Relaxed crystal structures

NbSiBr8 (C2/m), relaxed in r2SCAN+rVV10:
{"group": "C2/m", "cell": {"a": 18.926, "b": 10.551, "c": 7.117, "beta": 106.31}, "sites": [["Nb", "4i", -0.0008, 0, 0.2159], ["Si", "4i", 0.1462, 0.5, 0.3738], ["Br", "4g", 0, 0.1944, 0], ["Br", "4h", 0, 0.1705, 0.5], ["Br", "4i", 0.1337, 0, 0.3502], ["Br", "4i", 0.1364, 0, 0.8567], ["Br", "8j", 0.1896, 0.3312, 0.2644], ["Br", "4i", 0.0255, 0.5, 0.269], ["Br", "4i", 0.1773, 0.5, 0.6963]]}

NbSiBr8 (P-1), no spin, relaxed in r2SCAN+rVV10:
{"group": "P-1", "cell": {"a": 10.786, "b": 10.882, "c": 7.118, "alpha": 104.17, "beta": 104.15, "gamma": 58.31}, "sites": [["Nb", "2i", 0.9992, 0.9992, 0.2159], ["Si", "2i", 0.6495, 0.6427, 0.374], ["Br", "2i", 0.8044, 0.1931, 1], ["Br", "2i", 0.8284, 0.1693, 0.4994], ["Br", "2i", 0.1342, 0.1334, 0.3498], ["Br", "2i", 0.1353, 0.1376, 0.8564], ["Br", "2i", 0.8608, 0.5183, 0.2598], ["Br", "2i", 0.5234, 0.8558, 0.2698], ["Br", "2i", 0.5261, 0.5247, 0.269], ["Br", "2i", 0.6846, 0.6695, 0.6964]]}

NbSiBr7Cl (C2/m), relaxed in r2SCAN+rVV10:
{"group": "C2/m", "cell": {"a": 19.11, "b": 10.454, "c": 6.977, "beta": 105.78}, "sites": [["Nb", "4i", 0.9993, 0, 0.2215], ["Si", "4i", 0.1489, 0.5, 0.3732], ["Br", "4g", 0, 0.1956, 0], ["Cl", "4h", 0, 0.1585, 0.5], ["Br", "4i", 0.1323, 0, 0.3514], ["Br", "4i", 0.1347, 0, 0.8533], ["Br", "8j", 0.1911, 0.3297, 0.2583], ["Br", "4i", 0.0297, 0.5, 0.2735], ["Br", "4i", 0.1805, 0.5, 0.7013]]}

AlNbSe4Br4 (P-1), relaxed in r2SCAN+rVV10:
{"group": "P-1", "cell": {"a": 9.56, "b": 10.006, "c": 6.638, "alpha": 92.28, "beta": 97.1, "gamma": 64.1}, "sites": [["Nb", "2i", 0.0016, 0.0001, 0.2505], ["Al", "2i", 0.6614, 0.6837, 0.3676], ["Se", "2i", 0.1264, 0.1239, 0.0294], ["Se", "2i", 0.8509, 0.2287, -0.0146], ["Se", "2i", 0.9319, 0.2289, 0.5046], ["Se", "2i", 0.7567, 0.1185, 0.4584], ["Br", "2i", 0.5034, 0.5733, 0.2419], ["Br", "2i", 0.8993, 0.5621, 0.2414], ["Br", "2i", 0.5515, 0.9265, 0.2504], ["Br", "2i", 0.6868, 0.6723, 0.7155]]}

NbSiBr7Cl (C2/m), relaxed in r2SCAN+rVV10:
{"group": "C2/m", "cell": {"a": 18.775, "b": 10.602, "c": 7.13, "beta": 106.6}, "sites": [["Nb", "4i", 0.9992, 0, 0.2158], ["Si", "4i", 0.1453, 0.5, 0.3711], ["Br", "4g", 0, 0.1933, 0], ["Br", "4h", 0, 0.1695, 0.5], ["Br", "4i", 0.1351, 0, 0.351], ["Br", "4i", 0.1377, 0, 0.8588], ["Br", "8j", 0.1888, 0.3318, 0.2631], ["Br", "4i", 0.0235, 0.5, 0.2681], ["Cl", "4i", 0.1755, 0.5, 0.6688]]}

NbSiBr6Cl2 (C2/m), relaxed in r2SCAN+rVV10:
{"group": "C2/m", "cell": {"a": 19.764, "b": 10.335, "c": 6.963, "beta": 108.42}, "sites": [["Nb", "4i", 0.9993, 0, 0.2215], ["Si", "4i", 0.1558, 0.5, 0.3673], ["Br", "4g", 0, 0.1978, 0], ["Cl", "4h", 0, 0.1603, 0.5], ["Br", "4i", 0.1296, 0, 0.3688], ["Br", "4i", 0.1323, 0, 0.8706], ["Br", "8j", 0.1913, 0.3277, 0.2423], ["Br", "4i", 0.0392, 0.5, 0.2897], ["Cl", "4i", 0.1957, 0.5, 0.6746]]}

NbSiBr7Cl (C2/m), relaxed in r2SCAN+D4:
{"group": "C2/m", "cell": {"a": 19.463, "b": 10.585, "c": 7.001, "beta": 105.13}, "sites": [["Nb", "4i", 0.9995, 0, 0.2217], ["Si", "4i", 0.1506, 0.5, 0.3732], ["Br", "4g", 0, 0.1933, 0], ["Cl", "4h", 0, 0.1559, 0.5], ["Br", "4i", 0.1298, 0, 0.3458], ["Br", "4i", 0.1317, 0, 0.8483], ["Br", "8j", 0.192, 0.3315, 0.2586], ["Br", "4i", 0.0339, 0.5, 0.2755], ["Br", "4i", 0.1816, 0.5, 0.6989]]}
